Relaxed point defects in Sn3O4 (Pbcn)

Each is one defect in a periodic cell, named by the atoms that it adds and removes. Nearby atoms may have rearranged, and its site needn't be the most stable one. Unless it was free, the lattice is the bulk crystal's, which may come from another functional.

One interstitial Sn atom (O64Sn49, charge +1, atomic moments summing to 0.6 μB), loosely relaxed in r2SCAN+rVV10:
113
Lattice="9.713 -5.746 0 -9.713 -5.746 0 0 0 -16.0548" pbc="T T T"
Sn 2.254 -8.741 -15.745
Sn -4.666 -7.408 -14.721
Sn 4.868 -7.34 -14.59
Sn 2.45 -4.453 -14.592
Sn 7.391 -4.526 -14.551
Sn -2.396 -4.445 -14.578
Sn -0.198 -7.217 -14.545
Sn -0.126 -1.699 -14.533
Sn -6.89 -5.464 -14.349
O -3.308 -8.575 -13.752
O 1.339 -8.419 -13.808
O -8.832 -5.724 -13.774
O 5.822 -5.655 -13.778
O 0.89 -5.576 -13.788
O 1.504 -2.743 -13.772
O -3.846 -5.685 -13.75
O -3.418 -2.802 -13.736
O 3.725 -6.95 -12.858
O -1.261 -9.783 -12.791
O -6.006 -6.903 -12.835
O -1.206 -6.857 -12.761
O -6.164 -4.155 -12.83
O 3.556 -4.057 -12.812
O -1.27 -3.991 -12.822
O -1.198 -1.149 -12.793
Sn 2.399 -8.289 -12.055
Sn 4.846 -5.384 -11.965
Sn -0.012 -11.13 -11.943
Sn -2.419 -8.268 -11.917
Sn -4.787 -5.385 -11.918
Sn -0.002 -5.346 -11.934
Sn -2.439 -2.498 -11.921
Sn 2.44 -2.519 -11.936
O 1.123 -6.941 -11.158
O 1.295 -9.805 -11.142
O -3.749 -6.972 -11.088
O 5.963 -6.933 -11.103
O -3.515 -4.07 -11.071
O 6.165 -4.084 -11.102
O 1.301 -4.044 -11.082
O 1.131 -1.187 -11.116
O 3.393 -8.555 -10.246
O -5.809 -5.673 -10.152
O 3.869 -5.673 -10.174
O -1.465 -8.55 -10.125
O -0.943 -5.657 -10.129
O 8.757 -5.67 -10.136
O -1.446 -2.785 -10.135
O 3.4 -2.8 -10.139
Sn 0.058 -7.363 -9.365
Sn 4.832 -7.367 -9.355
Sn -7.299 -4.461 -9.375
Sn -4.848 -7.351 -9.302
Sn -2.405 -4.462 -9.28
Sn 2.414 -4.486 -9.316
Sn 7.259 -4.499 -9.318
Sn 0.045 -1.598 -9.323
Sn 0.009 -9.936 -6.67
Sn -2.445 -7.056 -6.72
Sn 2.46 -7.061 -6.668
Sn 7.313 -7.077 -6.696
Sn -7.239 -7.044 -6.662
Sn -4.889 -4.186 -6.659
Sn 0.013 -4.161 -6.706
Sn 4.841 -4.194 -6.695
O -3.395 -8.744 -5.878
O 0.957 -5.861 -5.886
O 5.842 -5.873 -5.885
O 1.491 -2.994 -5.858
O 1.485 -8.745 -5.846
O -8.726 -5.871 -5.834
O -3.894 -5.865 -5.842
O -3.402 -2.989 -5.849
O -1.084 -10.326 -4.891
O -6.15 -7.47 -4.889
O -1.337 -7.452 -4.945
O 3.551 -7.453 -4.89
O -5.98 -4.593 -4.879
O -1.098 -4.553 -4.925
O 3.756 -4.604 -4.916
O -1.311 -1.707 -4.91
Sn -2.41 -9.013 -4.083
Sn 4.903 -6.159 -4.081
Sn -0.049 -6.136 -4.11
Sn -2.421 -3.272 -4.061
Sn 2.454 -3.293 -4.058
Sn 2.432 -9.016 -4.026
Sn -4.856 -6.151 -4.038
Sn 0.005 -0.417 -4.048
O 1.22 -7.478 -3.265
O 1.146 -10.366 -3.155
O -3.576 -7.498 -3.182
O 6.146 -7.499 -3.184
O 1.201 -4.675 -3.181
O -3.699 -4.611 -3.194
O 6.052 -4.611 -3.237
O 1.282 -1.769 -3.2
O -0.985 -5.839 -2.284
O 4.005 -5.811 -2.268
O -1.458 -2.978 -2.258
O -1.459 -8.716 -2.249
O 3.359 -8.63 -2.248
O 8.749 -5.871 -2.23
O -5.817 -5.838 -2.229
O 3.408 -2.995 -2.247
Sn 2.218 -6.581 -1.658
Sn -0.009 -9.925 -1.452
Sn -4.84 -4.093 -1.485
Sn 4.985 -4.115 -1.475
Sn -7.316 -7.058 -1.449
Sn 7.247 -7.065 -1.422
Sn -2.459 -7.021 -1.447
Sn 0.007 -4.171 -1.414

One interstitial Sn atom (O64Sn49, charge -1, atomic moments summing to 0.6 μB), loosely relaxed in r2SCAN+rVV10:
113
Lattice="9.713 -5.746 0 -9.713 -5.746 0 0 0 -16.0548" pbc="T T T"
Sn -4.846 -5.746 -15.99
Sn -7.377 -4.399 -14.696
Sn -0.076 -7.333 -14.577
Sn 4.806 -7.32 -14.595
Sn 2.376 -4.534 -14.643
Sn 7.339 -4.483 -14.595
Sn -2.299 -4.396 -14.573
Sn -0.048 -1.599 -14.591
Sn -5.279 -8.121 -14.547
O -3.38 -8.543 -13.806
O -8.75 -5.677 -13.775
O 5.767 -5.61 -13.788
O -3.826 -5.545 -13.847
O 1.396 -2.826 -13.752
O -3.348 -2.704 -13.815
O 1.381 -8.504 -13.707
O 0.892 -5.658 -13.729
O -6.219 -4.071 -12.899
O -1.313 -9.792 -12.807
O -5.993 -7.037 -12.847
O 3.735 -6.957 -12.796
O -1.171 -6.906 -12.806
O 3.461 -4.12 -12.759
O -1.284 -4.007 -12.769
O -1.158 -1.152 -12.825
Sn -4.873 -5.396 -12.12
Sn -0.009 -11.11 -11.976
Sn 2.404 -8.256 -11.966
Sn -2.46 -8.234 -11.991
Sn 4.827 -5.379 -11.955
Sn -2.458 -2.476 -11.967
Sn -0.029 -5.374 -11.928
Sn 2.354 -2.522 -11.943
O -3.74 -6.892 -11.167
O -3.616 -4.037 -11.169
O 1.274 -9.796 -11.095
O 1.115 -6.919 -11.076
O 5.981 -6.893 -11.094
O 6.106 -4.023 -11.122
O 1.09 -1.175 -11.1
O 1.239 -4.042 -11.04
O -5.85 -5.666 -10.284
O -1.503 -8.523 -10.173
O 3.381 -8.542 -10.17
O 8.718 -5.651 -10.177
O 3.356 -2.786 -10.151
O -1.013 -5.662 -10.143
O 3.878 -5.664 -10.137
O -1.528 -2.774 -10.145
Sn -4.858 -7.303 -9.41
Sn -7.291 -4.504 -9.375
Sn -2.54 -4.477 -9.392
Sn 7.231 -4.462 -9.369
Sn 4.857 -7.356 -9.341
Sn -0.019 -7.346 -9.33
Sn 2.401 -4.473 -9.311
Sn -0.031 -1.59 -9.332
Sn 0.002 -9.893 -6.693
Sn -2.439 -6.984 -6.66
Sn 2.464 -7.028 -6.666
Sn 7.295 -7.013 -6.711
Sn 0.018 -4.149 -6.693
Sn 4.835 -4.13 -6.684
Sn -7.195 -7.008 -6.635
Sn -4.874 -4.181 -6.621
O -3.397 -8.692 -5.86
O 1.482 -8.71 -5.855
O -8.716 -5.824 -5.872
O 0.981 -5.836 -5.855
O 5.813 -5.824 -5.891
O -3.372 -2.957 -5.877
O 1.509 -2.963 -5.877
O -3.883 -5.824 -5.753
O -1.132 -10.317 -4.95
O -1.256 -1.7 -4.984
O 3.586 -7.465 -4.911
O -6.114 -7.449 -4.863
O -1.294 -7.435 -4.936
O -5.988 -4.591 -4.865
O -1.106 -4.567 -4.93
O 3.716 -4.591 -4.931
Sn -2.42 -8.978 -4.065
Sn -0.007 -6.123 -4.057
Sn 4.865 -6.112 -4.074
Sn 2.444 -3.26 -4.058
Sn -2.37 -3.221 -4.085
Sn 0.009 -0.369 -4.089
Sn 2.439 -9.003 -4.039
Sn -4.856 -6.092 -3.914
O 6.231 -7.372 -3.27
O 1.151 -10.328 -3.215
O 1.298 -7.439 -3.226
O 1.143 -4.586 -3.209
O -3.725 -4.464 -3.186
O 5.965 -4.536 -3.236
O 1.273 -1.728 -3.25
O -3.514 -7.42 -3.132
O -1.398 -8.725 -2.322
O -0.972 -5.806 -2.255
O 8.79 -5.828 -2.295
O -1.414 -2.912 -2.278
O 3.363 -8.693 -2.226
O -5.887 -5.908 -2.188
O 3.924 -5.873 -2.242
O 3.345 -3.02 -2.216
Sn -7.401 -7.059 -1.457
Sn -4.463 -3.413 -1.482
Sn 0.048 -9.903 -1.447
Sn 2.357 -7.009 -1.436
Sn 7.303 -6.962 -1.39
Sn 4.895 -4.164 -1.442
Sn 0.039 -4.131 -1.447
Sn -2.355 -7.081 -1.343

One interstitial Sn atom (O64Sn49, charge -3, atomic moments summing to 0.6 μB), loosely relaxed in r2SCAN+rVV10:
113
Lattice="9.713 -5.746 0 -9.713 -5.746 0 0 0 -16.0548" pbc="T T T"
Sn 2.625 -8.819 -15.807
O 0.189 -0.152 -15.414
Sn 4.959 -7.223 -14.668
Sn -0.412 -1.964 -14.715
Sn -4.936 -7.231 -14.583
Sn -0.082 -7.239 -14.606
Sn -2.404 -4.46 -14.581
Sn 2.428 -4.326 -14.625
Sn 7.316 -4.347 -14.633
Sn -7.645 -5.515 -14.331
O -3.423 -8.426 -13.773
O 1.444 -8.366 -13.83
O 0.907 -5.501 -13.837
O 1.466 -2.629 -13.79
O -3.907 -5.606 -13.716
O 5.919 -5.568 -13.698
O -3.414 -2.766 -13.743
O -1.32 -9.699 -12.87
O 3.798 -6.904 -12.877
O -1.1 -1.169 -12.875
O -1.131 -6.848 -12.815
O 3.501 -4.051 -12.816
O -1.329 -4.033 -12.766
O -5.862 -6.993 -12.656
O -6.201 -4.096 -12.729
Sn 0.182 -11.02 -12.166
Sn 2.477 -8.247 -12.054
Sn -2.455 -8.175 -11.993
Sn 0.024 -5.323 -11.978
Sn 4.859 -5.332 -11.986
Sn -2.409 -2.424 -11.958
Sn -4.843 -5.293 -11.91
Sn 2.43 -2.483 -11.934
O 1.221 -6.838 -11.195
O 6.034 -6.834 -11.078
O -3.543 -3.959 -11.059
O 1.29 -4 -11.086
O 6.099 -3.956 -11.107
O 1.213 -1.14 -11.054
O -3.652 -6.808 -11.037
O 1.233 -9.562 -10.94
O 8.797 -5.597 -10.348
O -1.482 -8.485 -10.197
O 3.457 -8.465 -10.18
O -0.883 -5.649 -10.157
O 3.905 -5.629 -10.176
O -1.43 -2.733 -10.15
O -5.789 -5.617 -10.086
O 3.404 -2.792 -10.121
Sn 0.138 -7.43 -9.471
Sn 7.313 -4.485 -9.453
Sn -2.38 -4.466 -9.357
Sn 0.027 -1.461 -9.386
Sn -4.814 -7.332 -9.334
Sn 4.915 -7.296 -9.344
Sn 2.409 -4.478 -9.344
Sn -7.258 -4.36 -9.313
Sn -7.262 -7.05 -6.671
Sn -2.397 -7.107 -6.667
Sn 0.013 -4.226 -6.692
Sn 0.022 -9.942 -6.604
Sn 2.469 -7.142 -6.59
Sn 7.339 -7.046 -6.617
Sn -4.875 -4.189 -6.62
Sn 4.849 -4.244 -6.623
O -3.899 -5.913 -5.87
O 1.499 -3.025 -5.887
O -3.375 -8.794 -5.822
O -8.724 -5.886 -5.788
O 0.971 -5.917 -5.849
O 5.823 -5.911 -5.781
O -3.359 -3.009 -5.838
O 1.467 -8.769 -5.704
O -1.151 -4.668 -4.971
O -1.122 -10.396 -4.87
O -6.116 -7.542 -4.939
O -1.285 -7.535 -4.901
O -6.002 -4.655 -4.878
O 3.714 -4.678 -4.878
O -1.243 -1.758 -4.876
O 3.581 -7.547 -4.835
Sn -4.849 -6.207 -4.055
Sn 2.442 -3.305 -4.064
Sn -2.416 -9.078 -4
Sn -0.021 -6.189 -4.047
Sn 4.842 -6.216 -3.966
Sn -2.383 -3.319 -4.048
Sn 0.027 -0.407 -3.966
Sn 2.458 -9.064 -3.874
O -3.677 -4.671 -3.263
O 1.062 -4.559 -3.293
O -3.557 -7.52 -3.202
O 6.185 -7.517 -3.186
O 5.977 -4.65 -3.164
O 1.357 -1.74 -3.208
O 1.141 -10.387 -3.058
O 1.324 -7.439 -3.13
O -0.997 -5.864 -2.27
O 3.404 -3.082 -2.26
O -1.455 -3.049 -2.256
O 3.546 -8.862 -2.204
O -1.49 -8.768 -2.214
O -5.753 -5.969 -2.226
O 3.9 -5.915 -2.158
O 8.738 -5.907 -2.199
Sn -7.27 -7.14 -1.391
Sn -2.448 -7.083 -1.411
Sn 7.285 -7.136 -1.393
Sn -4.701 -4.293 -1.441
Sn 0.102 -4.199 -1.394
Sn 4.903 -4.227 -1.374
Sn 2.055 -6.537 -1.338
Sn -0.036 -10.01 -1.173

One interstitial Sn atom (O64Sn49, charge -5, atomic moments summing to 0.5 μB), loosely relaxed in r2SCAN+rVV10:
113
Lattice="9.713 -5.746 0 -9.713 -5.746 0 0 0 -16.0548" pbc="T T T"
Sn 2.776 -8.831 -15.705
O 0.178 -0.201 -15.439
Sn 4.971 -7.079 -14.743
Sn -0.402 -2.012 -14.714
Sn -4.977 -7.204 -14.583
Sn -0.068 -7.248 -14.609
Sn -2.439 -4.435 -14.63
Sn 2.451 -4.36 -14.618
Sn 7.297 -4.328 -14.615
Sn -7.686 -5.495 -14.423
O -3.436 -8.394 -13.765
O 1.432 -8.325 -13.755
O 0.902 -5.489 -13.829
O -3.428 -2.714 -13.793
O 1.469 -2.67 -13.783
O -3.931 -5.579 -13.727
O 6.023 -5.543 -13.557
O -1.319 -9.668 -12.858
O 3.808 -6.857 -12.853
O -1.074 -1.172 -12.882
O -1.128 -6.838 -12.806
O -1.363 -4.021 -12.781
O 3.512 -4.041 -12.799
O -6.215 -4.082 -12.684
O -5.836 -7.003 -12.628
Sn 0.191 -10.988 -12.176
Sn -2.459 -8.152 -11.987
Sn 2.493 -8.209 -12.029
Sn 0.007 -5.296 -11.985
Sn -2.438 -2.389 -11.996
Sn -4.855 -5.277 -11.909
Sn 4.867 -5.314 -11.94
Sn 2.425 -2.472 -11.943
O 1.221 -6.794 -11.156
O 1.281 -3.979 -11.078
O -3.549 -3.935 -11.073
O 6.095 -3.913 -11.051
O 1.216 -1.12 -11.062
O -3.647 -6.776 -11.022
O 6.034 -6.825 -11.02
O 1.241 -9.542 -10.917
O 8.793 -5.57 -10.357
O -1.469 -8.451 -10.189
O -0.905 -5.612 -10.162
O -1.43 -2.706 -10.185
O 3.465 -8.428 -10.141
O -5.792 -5.594 -10.071
O 3.904 -5.6 -10.131
O 3.399 -2.771 -10.121
Sn 0.133 -7.377 -9.452
Sn -2.389 -4.412 -9.367
Sn 7.337 -4.448 -9.428
Sn 0.02 -1.437 -9.404
Sn -4.819 -7.313 -9.328
Sn 4.915 -7.263 -9.285
Sn 2.392 -4.444 -9.326
Sn -7.263 -4.327 -9.295
Sn -7.273 -7.076 -6.686
Sn -2.395 -7.138 -6.684
Sn 0.006 -4.256 -6.705
Sn -4.861 -4.219 -6.661
Sn 0.015 -9.967 -6.617
Sn 2.463 -7.171 -6.614
Sn 7.341 -7.076 -6.629
Sn 4.855 -4.284 -6.636
O -3.889 -5.938 -5.891
O 0.974 -5.941 -5.856
O 1.491 -3.053 -5.891
O -3.381 -8.818 -5.828
O -8.734 -5.909 -5.797
O 5.838 -5.933 -5.77
O -3.362 -3.033 -5.845
O 1.461 -8.793 -5.718
O -6.118 -7.562 -4.962
O -1.146 -4.688 -4.979
O -1.131 -10.404 -4.879
O 3.58 -7.552 -4.865
O -1.292 -7.546 -4.917
O -6.013 -4.685 -4.944
O 3.725 -4.694 -4.89
O -1.243 -1.778 -4.89
Sn -4.858 -6.21 -4.073
Sn 2.449 -3.326 -4.069
Sn -2.429 -9.084 -3.995
Sn -0.017 -6.212 -4.049
Sn 4.842 -6.24 -3.953
Sn -2.387 -3.341 -4.046
Sn 0.017 -0.418 -3.964
Sn 2.471 -9.092 -3.894
O -3.699 -4.676 -3.288
O 1.071 -4.584 -3.302
O -3.572 -7.521 -3.218
O 1.321 -7.476 -3.152
O 6.212 -7.519 -3.185
O 5.968 -4.662 -3.157
O 1.357 -1.755 -3.224
O 1.139 -10.399 -3.079
O 3.612 -8.866 -2.283
O -5.796 -5.997 -2.265
O -0.996 -5.882 -2.278
O -1.413 -3.089 -2.28
O 3.399 -3.108 -2.262
O -1.496 -8.753 -2.228
O 3.871 -5.923 -2.169
O 8.722 -5.929 -2.209
Sn -7.289 -7.169 -1.393
Sn -2.475 -7.069 -1.396
Sn -4.731 -4.354 -1.398
Sn 0.143 -4.249 -1.388
Sn -2.393 -1.452 -1.371
Sn 2.062 -6.653 -1.32
Sn 4.901 -4.262 -1.344
Sn -0.05 -10.006 -1.157

One interstitial O atom (O65Sn48, charge +2), loosely relaxed in r2SCAN+rVV10:
113
Lattice="9.713 -5.746 0 -9.713 -5.746 0 0 0 -16.0548" pbc="T T T"
O 4.747 -8.583 -16.047
Sn -7.306 -4.514 -14.802
Sn -4.884 -7.373 -14.682
Sn -0.013 -7.359 -14.689
Sn 7.275 -4.556 -14.706
Sn 2.461 -4.497 -14.697
Sn 0.008 -1.625 -14.695
Sn -2.187 -4.675 -14.598
Sn 4.897 -7.813 -14.235
O 5.738 -5.867 -14.003
O -3.422 -8.621 -13.865
O 1.465 -8.583 -13.894
O -8.736 -5.692 -13.884
O -3.831 -5.702 -13.872
O -3.102 -2.907 -13.854
O 1.49 -2.799 -13.869
O 0.998 -5.703 -13.84
O 3.569 -6.857 -13.06
O -5.859 -3.78 -13.12
O -1.274 -9.815 -12.962
O 3.627 -3.985 -12.986
O -1.139 -6.904 -12.931
O -6.019 -6.813 -12.938
O -1.106 -1.185 -12.929
O -1.161 -4.082 -12.845
Sn 4.876 -5.349 -12.164
Sn 0.013 -11.136 -12.086
Sn -2.407 -8.273 -12.093
Sn 2.391 -8.255 -12.091
Sn -4.787 -5.345 -12.086
Sn 2.455 -2.472 -12.073
Sn 0.08 -5.42 -12.005
Sn -2.275 -2.543 -11.993
O 5.899 -7.049 -11.427
O 1.427 -9.896 -11.312
O 6.207 -4.118 -11.263
O -3.717 -6.956 -11.248
O 1.114 -6.998 -11.158
O -3.463 -4.078 -11.191
O 1.392 -4.083 -11.217
O 1.124 -1.204 -11.195
O 3.913 -5.681 -10.374
O -1.455 -8.55 -10.274
O 3.423 -8.545 -10.337
O 8.753 -5.657 -10.28
O -5.764 -5.622 -10.294
O 3.45 -2.77 -10.288
O -0.92 -5.655 -10.203
O -1.435 -2.763 -10.15
Sn 4.918 -7.352 -9.555
Sn -4.796 -7.317 -9.46
Sn -7.264 -4.47 -9.474
Sn 2.491 -4.465 -9.461
Sn 7.261 -4.476 -9.451
Sn -0.018 -7.362 -9.373
Sn -2.421 -4.485 -9.372
Sn 0.064 -1.536 -9.39
Sn -0.068 -9.977 -6.659
Sn 2.419 -7.023 -6.679
Sn 0.016 -4.148 -6.671
Sn -7.26 -7.034 -6.593
Sn -2.483 -7.041 -6.58
Sn 7.262 -7.042 -6.569
Sn 4.799 -4.192 -6.586
Sn -4.911 -4.164 -6.491
O 1.436 -8.749 -5.907
O -3.445 -8.739 -5.758
O -8.757 -5.856 -5.768
O 0.92 -5.855 -5.844
O 1.458 -2.96 -5.772
O 5.764 -5.889 -5.749
O -3.904 -5.827 -5.661
O -3.423 -2.966 -5.703
O -1.125 -10.307 -4.85
O 3.462 -7.429 -4.862
O -1.115 -4.515 -4.885
O -6.207 -7.387 -4.779
O -1.388 -7.428 -4.824
O 3.722 -4.551 -4.797
O -1.431 -1.612 -4.728
O -5.9 -4.465 -4.627
Sn 2.275 -8.97 -4.065
Sn -2.456 -9.039 -3.97
Sn 4.785 -6.167 -3.958
Sn -0.074 -6.09 -4.038
Sn 2.41 -3.236 -3.954
Sn -0.013 -0.375 -3.959
Sn -4.876 -6.154 -3.875
Sn -2.391 -3.256 -3.95
O 1.164 -7.432 -3.199
O 1.104 -10.324 -3.124
O -3.627 -7.521 -3.06
O 6.019 -4.7 -3.105
O 1.137 -4.599 -3.121
O 1.277 -1.693 -3.083
O -3.568 -4.649 -2.967
O 5.862 -7.729 -2.916
O -1.493 -8.714 -2.173
O 3.111 -8.61 -2.22
O -0.993 -5.808 -2.203
O 3.827 -5.81 -2.174
O 8.74 -5.817 -2.155
O -1.452 -2.928 -2.153
O 3.423 -2.888 -2.18
O -5.738 -5.635 -2.035
Sn -4.892 -3.686 -1.788
Sn 0.002 -9.876 -1.355
Sn -2.46 -7.011 -1.35
Sn 2.205 -6.864 -1.437
Sn 0.026 -4.155 -1.356
Sn 4.882 -4.141 -1.362
Sn -7.273 -6.954 -1.336
Sn 7.324 -7.002 -1.24

One interstitial O atom (O65Sn48, charge -2), loosely relaxed in r2SCAN+rVV10:
113
Lattice="9.713 -5.746 0 -9.713 -5.746 0 0 0 -16.0548" pbc="T T T"
O -5.957 -5.597 -15.731
Sn 2.41 -9.918 -14.811
Sn -5.021 -7.291 -14.748
Sn 4.819 -7.295 -14.674
Sn -2.414 -4.447 -14.654
Sn 2.483 -4.358 -14.677
Sn 0.035 -1.48 -14.703
Sn -0.038 -7.223 -14.611
Sn 7.306 -4.379 -14.649
O -3.331 -8.442 -13.852
O -8.68 -5.538 -13.909
O -3.388 -2.723 -13.857
O -3.853 -5.668 -13.829
O 5.823 -5.597 -13.84
O 0.975 -5.533 -13.826
O 1.468 -2.701 -13.831
O 1.266 -8.402 -13.608
O -1.304 -9.736 -12.866
O -5.983 -6.861 -12.883
O 3.743 -6.861 -12.878
O -1.295 -3.969 -12.879
O 3.525 -4.006 -12.856
O -6.175 -3.946 -12.949
O -1.082 -1.089 -12.92
O -1.128 -6.797 -12.847
Sn 0.062 -11.009 -12.092
Sn -2.438 -8.142 -12.059
Sn -4.877 -5.282 -12.1
Sn -2.406 -2.401 -12.077
Sn 2.43 -8.156 -11.999
Sn 0.021 -5.269 -12.018
Sn 4.869 -5.294 -12.049
Sn 2.439 -2.413 -12.034
O -3.715 -6.811 -11.173
O 6.02 -6.829 -11.187
O -3.581 -3.947 -11.218
O 6.135 -3.948 -11.181
O 1.154 -1.075 -11.196
O 1.315 -9.715 -11.12
O 1.183 -6.779 -11.098
O 1.28 -3.925 -11.142
O -5.815 -5.578 -10.259
O 8.768 -5.577 -10.283
O 3.414 -8.46 -10.207
O -1.47 -8.441 -10.244
O -0.957 -5.566 -10.215
O 3.922 -5.586 -10.229
O -1.48 -2.701 -10.25
O 3.395 -2.713 -10.221
Sn -2.484 -4.398 -9.466
Sn 7.279 -4.405 -9.457
Sn 0.02 -1.512 -9.455
Sn -4.821 -7.256 -9.437
Sn 0.011 -7.261 -9.399
Sn 4.915 -7.268 -9.424
Sn -7.279 -4.41 -9.391
Sn 2.419 -4.414 -9.414
Sn -7.267 -7.097 -6.657
Sn -4.877 -4.21 -6.67
Sn -0.019 -9.963 -6.627
Sn -2.385 -7.093 -6.647
Sn 2.46 -7.115 -6.621
Sn 7.317 -7.082 -6.631
Sn -0.016 -4.228 -6.638
Sn 4.828 -4.22 -6.633
O -3.905 -5.912 -5.882
O -3.381 -3.042 -5.851
O -3.372 -8.789 -5.846
O 1.464 -8.783 -5.793
O -8.757 -5.915 -5.833
O 0.975 -5.919 -5.823
O 5.805 -5.916 -5.822
O 1.483 -3.046 -5.84
O -1.157 -10.429 -4.893
O -6.118 -7.542 -4.932
O -1.277 -7.543 -4.883
O 3.563 -7.54 -4.86
O -1.129 -4.681 -4.893
O 3.718 -4.656 -4.877
O -5.997 -4.645 -4.92
O -1.282 -1.817 -4.897
Sn -4.854 -6.185 -4.055
Sn -2.438 -9.091 -4.024
Sn 2.441 -9.095 -3.979
Sn 0.023 -6.217 -4.012
Sn 4.847 -6.207 -4.005
Sn -2.441 -3.364 -4.026
Sn 2.448 -3.305 -4.011
Sn -0.003 -0.482 -4.019
O 1.086 -10.388 -3.179
O -3.561 -7.523 -3.221
O 6.173 -7.523 -3.204
O -3.691 -4.708 -3.195
O 5.968 -4.651 -3.165
O 1.133 -4.634 -3.188
O 1.322 -1.768 -3.2
O 1.311 -7.532 -3.137
O -5.852 -5.902 -2.31
O -1.502 -8.764 -2.222
O 3.382 -8.84 -2.169
O -0.946 -5.91 -2.222
O 3.883 -5.946 -2.208
O 8.701 -5.926 -2.249
O -1.443 -3.045 -2.247
O 3.431 -3.039 -2.219
Sn -0.038 -9.993 -1.4
Sn 7.234 -7.146 -1.405
Sn -2.501 -7.044 -1.445
Sn 4.866 -4.262 -1.354
Sn 0.047 -4.213 -1.41
Sn 2.422 -7.161 -1.332
Sn -7.255 -7.07 -1.332
Sn -4.869 -4.331 -1.234

One interstitial O atom (O65Sn48, charge +1, atomic moments summing to 0.8 μB), loosely relaxed in r2SCAN+rVV10:
113
Lattice="9.713 -5.746 0 -9.713 -5.746 0 0 0 -16.0548" pbc="T T T"
O 3.946 -7.915 -15.876
Sn -7.298 -4.442 -14.753
Sn -4.905 -7.32 -14.669
Sn 0.036 -7.257 -14.704
Sn -2.305 -4.543 -14.683
Sn 7.242 -4.502 -14.674
Sn 2.465 -4.415 -14.675
Sn -0.005 -1.55 -14.709
Sn 4.762 -7.572 -14.161
O 5.676 -5.708 -13.897
O -8.76 -5.623 -13.852
O -3.882 -5.621 -13.888
O -3.261 -2.789 -13.904
O 1.467 -2.736 -13.864
O -3.43 -8.543 -13.847
O 1.429 -8.521 -13.85
O 0.985 -5.605 -13.833
O -5.936 -3.706 -13.064
O -1.133 -6.862 -12.967
O -1.326 -9.771 -12.922
O -6.053 -6.75 -12.938
O 3.503 -6.727 -12.86
O -1.262 -4.015 -12.898
O 3.602 -3.893 -12.941
O -1.153 -1.123 -12.943
Sn -0.027 -11.085 -12.068
Sn -2.412 -8.194 -12.079
Sn -4.835 -5.272 -12.096
Sn 2.415 -2.4 -12.06
Sn 2.331 -8.196 -12.025
Sn 0.017 -5.329 -12.03
Sn 4.831 -5.229 -12.044
Sn -2.354 -2.465 -12.034
O 5.873 -6.952 -11.379
O 1.365 -9.833 -11.257
O -3.734 -6.869 -11.266
O 1.065 -6.898 -11.151
O -3.531 -3.988 -11.204
O 1.341 -4.015 -11.212
O 6.174 -3.993 -11.183
O 1.084 -1.142 -11.187
O -1.45 -8.469 -10.264
O 3.363 -8.48 -10.269
O -5.8 -5.572 -10.303
O 8.715 -5.609 -10.263
O 3.406 -2.708 -10.275
O -0.988 -5.589 -10.245
O 3.912 -5.585 -10.248
O -1.47 -2.713 -10.207
Sn -4.808 -7.267 -9.474
Sn 4.894 -7.312 -9.501
Sn -0.034 -7.252 -9.361
Sn -7.291 -4.44 -9.431
Sn -2.461 -4.408 -9.397
Sn 2.426 -4.386 -9.419
Sn 7.281 -4.384 -9.4
Sn 0.012 -1.508 -9.385
Sn -0.011 -9.971 -6.606
Sn -7.24 -7.09 -6.611
Sn -2.382 -7.081 -6.588
Sn 2.475 -7.089 -6.615
Sn 7.318 -7.09 -6.608
Sn -4.869 -4.226 -6.616
Sn -0.007 -4.23 -6.6
Sn 4.846 -4.212 -6.606
O -3.369 -8.776 -5.792
O 1.475 -8.772 -5.796
O -8.735 -5.908 -5.795
O -3.88 -5.906 -5.791
O 0.991 -5.913 -5.783
O 5.83 -5.905 -5.795
O -3.376 -3.038 -5.806
O 1.487 -3.037 -5.803
O -1.122 -10.408 -4.85
O -6.128 -7.532 -4.855
O -5.982 -4.66 -4.861
O -1.279 -1.791 -4.858
O -1.267 -7.535 -4.837
O 3.568 -7.521 -4.844
O -1.116 -4.673 -4.848
O 3.746 -4.657 -4.838
Sn -2.412 -9.084 -3.992
Sn 2.441 -9.081 -3.999
Sn -4.846 -6.203 -3.988
Sn 0.038 -6.221 -3.974
Sn 4.874 -6.209 -3.989
Sn -2.411 -3.342 -3.998
Sn 2.447 -3.332 -3.998
Sn 0.01 -0.47 -3.993
O 1.141 -10.4 -3.145
O -3.547 -7.531 -3.13
O 1.331 -7.536 -3.076
O 6.162 -7.535 -3.144
O -3.71 -4.655 -3.142
O 6.003 -4.658 -3.131
O 1.144 -4.646 -3.146
O 1.318 -1.78 -3.145
O -1.456 -8.788 -2.183
O 3.432 -8.832 -2.218
O -5.803 -5.914 -2.182
O -0.957 -5.905 -2.192
O 3.927 -5.9 -2.152
O 8.767 -5.911 -2.185
O -1.443 -3.036 -2.196
O 3.405 -3.042 -2.19
Sn 0.045 -9.967 -1.397
Sn -7.295 -7.099 -1.381
Sn -2.439 -7.095 -1.38
Sn 7.26 -7.102 -1.375
Sn 0.046 -4.226 -1.39
Sn 4.919 -4.188 -1.369
Sn 2.582 -7.171 -1.317
Sn -4.79 -4.23 -1.346
